Relaxed structures from a DFT study of Al(CH3)2Cl adsorbed on Al-terminated θ-CuAl2(001) precovered with 2.2 acac per nm²

They can include metastable forms and reference structures, such as a clean host or a free molecule. Learned potentials proposed many of the starting structures, and made any amorphous part.

A slab (Al81C22ClCu30H34O8), relaxed in rev-vdW-DF2 with the first 60 atoms held:
176
Lattice="13.5152 0 0 0 13.5152 0 0 0 30" pbc="T T F"
Al 2.275 0.068 6
Al 5.474 0.428 6
Al 13.447 2.275 6
Al 3.131 2.635 6
Al 7.681 2.771 6
Al 10.88 3.131 6
Al 5.338 4.978 6
Al 8.537 5.338 6
Al 13.087 5.474 6
Al 2.771 5.834 6
Al 10.744 7.681 6
Al 0.428 8.041 6
Al 4.978 8.177 6
Al 8.177 8.537 6
Al 2.635 10.384 6
Al 5.834 10.744 6
Al 10.384 10.88 6
Al 0.068 11.24 6
Al 8.041 13.087 6
Al 11.24 13.447 6
Cu 0 0 7.218
Cu 9.461 1.352 7.218
Cu 5.406 2.703 7.218
Cu 1.352 4.055 7.218
Cu 10.812 5.406 7.218
Cu 6.758 6.758 7.218
Cu 2.703 8.109 7.218
Cu 12.164 9.461 7.218
Cu 8.109 10.812 7.218
Cu 4.055 12.164 7.218
Al 3.987 0.924 8.435
Al 7.186 1.284 8.435
Al 11.736 1.419 8.435
Al 1.419 1.779 8.435
Al 9.393 3.627 8.435
Al 12.591 3.987 8.435
Al 3.627 4.122 8.435
Al 6.826 4.482 8.435
Al 1.284 6.33 8.435
Al 4.482 6.69 8.435
Al 9.033 6.826 8.435
Al 12.232 7.186 8.435
Al 6.69 9.033 8.435
Al 9.889 9.393 8.435
Al 0.924 9.529 8.435
Al 4.122 9.889 8.435
Al 12.096 11.736 8.435
Al 1.779 12.096 8.435
Al 6.33 12.232 8.435
Al 9.529 12.591 8.435
Cu 0 0 9.653
Cu 9.461 1.352 9.653
Cu 5.406 2.703 9.653
Cu 1.352 4.055 9.653
Cu 10.812 5.406 9.653
Cu 6.758 6.758 9.653
Cu 2.703 8.109 9.653
Cu 12.164 9.461 9.653
Cu 8.109 10.812 9.653
Cu 4.055 12.164 9.653
Al 5.53 0.422 10.741
Al 13.409 2.307 10.746
Al 5.256 4.993 10.704
Al 0.138 11.238 10.733
Al 3.127 2.582 10.832
Al 10.882 3.16 10.789
Al 8.496 5.278 10.822
Al 13.086 5.509 10.801
Al 0.439 8.04 10.835
Al 8.187 8.557 10.828
Al 2.267 -0.001 10.95
Al 2.745 5.884 10.853
Al 10.76 7.708 10.887
Al 4.963 8.186 10.904
Al 2.7 10.393 10.892
Al 5.838 10.702 10.874
Al 10.39 10.897 10.857
Al 8.103 13.097 10.893
Al 11.239 13.408 10.876
Al 7.653 2.707 10.957
Cu 6.716 6.762 12.024
Cu 12.209 9.469 12.048
Cu 0.002 0.005 12.146
Cu 9.504 1.379 12.112
Cu 5.389 2.684 12.121
Cu 1.375 4.087 12.117
Cu 4.079 12.163 12.098
Cu 10.753 5.473 12.191
Cu 2.741 8.169 12.205
Cu 8.134 10.86 12.203
Al 11.838 1.64 13.007
Al 1.428 1.837 12.985
Al 3.701 4.312 13.006
Al 6.634 4.59 13.047
Al 8.973 7 13.022
Al 0.931 9.729 13.018
Al 6.359 12.458 12.994
Al 9.424 3.635 13.116
Al 1.109 6.403 13.061
Al 4.216 0.857 13.201
Al 12.63 4.143 13.169
Al 10.048 9.539 13.237
Al 12.346 11.649 13.173
Al 4.564 6.756 13.345
Al 6.938 8.964 13.27
Al 12.111 7.264 13.365
Al 4.04 10.029 13.422
Al 9.45 12.762 13.414
Al 7.323 1.33 13.595
Al 1.919 12.128 13.615
O 2.695 1.295 14.232
O 7.956 4.039 14.234
O 10.864 11.885 14.293
O 5.449 9.175 14.353
O 8.014 7.974 14.509
O 8.769 0.239 14.857
O 3.367 11.023 14.859
C 2.259 0.059 15.045
C 7.615 2.768 15.035
O 11.579 7.827 14.995
C 5.027 7.856 15.031
C 10.465 10.528 14.976
H 0.263 0.886 15.379
H 5.577 3.458 15.439
H 2.956 8.499 15.376
H 8.416 11.205 15.406
C 7.476 7.33 15.618
C 9.374 1.143 15.675
C 12.128 8.802 15.747
C 11.662 10.078 15.731
C 3.968 11.904 15.706
H 11.342 0.277 15.763
C 8.856 2.395 15.76
C 6.145 7.297 15.833
H 5.968 11.115 15.795
C 3.46 13.157 15.808
H 9.081 5.941 15.924
C 3.817 8.091 15.925
C 9.301 10.79 15.918
C 1.134 0.526 15.953
C 6.485 3.141 15.98
H 0.588 8 15.954
H 3.503 7.114 16.328
C 10.582 0.704 16.437
H 9.002 9.825 16.355
H 12.115 10.792 16.433
H 3.894 0.334 16.542
H 9.304 3.105 16.468
C 8.514 6.704 16.488
C 5.167 11.448 16.474
H 1.469 1.34 16.622
H 6.217 2.262 16.589
C 13.284 8.367 16.598
H 0.793 13.2 16.577
H 6.784 3.956 16.665
H 5.829 6.761 16.734
H 9.575 11.467 16.745
H 9.246 7.453 16.829
H 4.034 8.754 16.78
H 11.017 1.552 16.982
H 4.928 10.587 17.115
H 5.547 12.266 17.1
H 12.987 7.517 17.234
H 0.145 9.18 17.233
H 10.326 13.426 17.157
H 8.058 6.222 17.364
H 11.073 7.577 18.9
H 10.332 9.132 19.262
C 10.623 8.171 19.713
H 9.711 7.649 20.038
Cl 0.044 9.693 20.722
Al 11.913 8.416 21.154
C 11.89 7.595 22.921
H 11.084 6.855 23.031
H 12.847 7.093 23.13
H 11.758 8.355 23.707

A slab (Al80C20Cu30H28O8), relaxed in rev-vdW-DF2 with the first 60 atoms held:
166
Lattice="13.5152 0 0 0 13.5152 0 0 0 27.5" pbc="T T F"
Al 2.275 0.068 6
Al 5.474 0.428 6
Al 13.447 2.275 6
Al 3.131 2.635 6
Al 7.681 2.771 6
Al 10.88 3.131 6
Al 5.338 4.978 6
Al 8.537 5.338 6
Al 13.087 5.474 6
Al 2.771 5.834 6
Al 10.744 7.681 6
Al 0.428 8.041 6
Al 4.978 8.177 6
Al 8.177 8.537 6
Al 2.635 10.384 6
Al 5.834 10.744 6
Al 10.384 10.88 6
Al 0.068 11.24 6
Al 8.041 13.087 6
Al 11.24 13.447 6
Cu 0 0 7.218
Cu 9.461 1.352 7.218
Cu 5.406 2.703 7.218
Cu 1.352 4.055 7.218
Cu 10.812 5.406 7.218
Cu 6.758 6.758 7.218
Cu 2.703 8.109 7.218
Cu 12.164 9.461 7.218
Cu 8.109 10.812 7.218
Cu 4.055 12.164 7.218
Al 3.987 0.924 8.435
Al 7.186 1.284 8.435
Al 11.736 1.419 8.435
Al 1.419 1.779 8.435
Al 9.393 3.627 8.435
Al 12.591 3.987 8.435
Al 3.627 4.122 8.435
Al 6.826 4.482 8.435
Al 1.284 6.33 8.435
Al 4.482 6.69 8.435
Al 9.033 6.826 8.435
Al 12.232 7.186 8.435
Al 6.69 9.033 8.435
Al 9.889 9.393 8.435
Al 0.924 9.529 8.435
Al 4.122 9.889 8.435
Al 12.096 11.736 8.435
Al 1.779 12.096 8.435
Al 6.33 12.232 8.435
Al 9.529 12.591 8.435
Cu 0 0 9.653
Cu 9.461 1.352 9.653
Cu 5.406 2.703 9.653
Cu 1.352 4.055 9.653
Cu 10.812 5.406 9.653
Cu 6.758 6.758 9.653
Cu 2.703 8.109 9.653
Cu 12.164 9.461 9.653
Cu 8.109 10.812 9.653
Cu 4.055 12.164 9.653
Al 5.57 0.391 10.704
Al 13.408 2.273 10.746
Al 10.889 3.102 10.743
Al 2.289 0.121 10.834
Al 7.718 2.81 10.84
Al 5.343 4.965 10.835
Al 13.089 5.497 10.791
Al 2.775 5.8 10.829
Al 10.715 7.671 10.813
Al 0.417 8.05 10.777
Al 4.981 8.19 10.786
Al 8.157 8.513 10.848
Al 5.806 10.714 10.799
Al 0.056 11.247 10.817
Al 8.54 5.367 10.929
Al 2.573 10.386 10.89
Al 10.41 10.888 10.89
Al 8.129 13.018 10.921
Al 11.271 13.438 10.949
Al 3.161 2.738 10.95
Cu 0.063 0.027 12.138
Cu 5.431 2.745 12.113
Cu 1.296 4.084 12.062
Cu 10.778 5.362 12.121
Cu 6.785 6.716 12.146
Cu 2.679 8.082 12.102
Cu 12.163 9.418 12.147
Cu 3.95 12.139 12.134
Cu 9.467 1.237 12.178
Cu 8.122 10.752 12.15
Al 4.465 6.622 12.931
Al 4.095 0.934 13.001
Al 7.086 1.132 13.003
Al 12.523 3.795 13.011
Al 12.317 6.989 13.038
Al 1.288 1.917 13.102
Al 9.522 3.476 13.094
Al 6.467 9.055 13.075
Al 9.818 9.134 13.076
Al 6.254 12.156 13.109
Al 6.67 4.459 13.307
Al 3.937 9.885 13.301
Al 12.545 11.55 13.317
Al 11.689 1.304 13.411
Al 1.545 6.112 13.376
Al 0.733 8.718 13.402
Al 9.493 12.391 13.438
Al 8.976 6.673 13.457
Al 1.872 12.408 13.502
Al 3.873 4.275 14.049
O 2.764 1.559 14.17
O 8.246 4.118 14.287
O 0.623 11.27 14.27
O 11.188 12.261 14.352
O 5.655 4.554 14.898
C 1.088 10.011 14.917
O 2.288 5.283 14.951
O 8.571 12.596 14.962
C 11.433 0.088 15.066
C 3.195 2.666 15.132
C 8.593 5.371 15.065
O 2.766 12.496 15.148
H 10.675 4.764 15.331
C 2.564 10.132 15.264
H 0.081 13.344 15.421
H 5.074 1.631 15.528
C 3.176 11.343 15.614
C 1.589 4.429 15.774
H 13.222 5.454 15.79
H 2.946 9.243 15.782
C 10.264 0.459 15.91
C 1.983 3.137 15.857
C 9.797 5.041 15.939
C 6.138 5.43 15.862
C 7.441 5.785 15.909
H 12.702 9.735 15.94
H 5.214 11.943 15.936
C 8.997 13.498 15.875
C 12.656 13.486 15.967
C 4.19 2.007 16.075
H 4.319 6.512 16.23
C 0.261 9.802 16.181
H 7.091 0.874 16.29
H 12.747 0.909 16.538
H 1.46 2.463 16.549
C 0.441 5.038 16.504
H 10.076 5.924 16.535
C 4.412 11.397 16.463
H 3.726 1.158 16.607
H 9.568 4.209 16.629
H 10.492 1.203 16.678
H 7.709 6.501 16.691
H 0.553 8.86 16.669
H 4.772 10.399 16.742
H 12.538 12.659 16.69
C 7.931 0.412 16.836
H 4.557 2.736 16.813
C 5.087 5.947 16.79
H 0.41 10.628 16.899
H 13.452 4.297 17.139
H 0.785 5.879 17.129
H 4.564 5.117 17.295
H 4.185 11.969 17.378
H 7.523 13.049 17.366
H 8.31 1.131 17.574
H 5.523 6.603 17.553
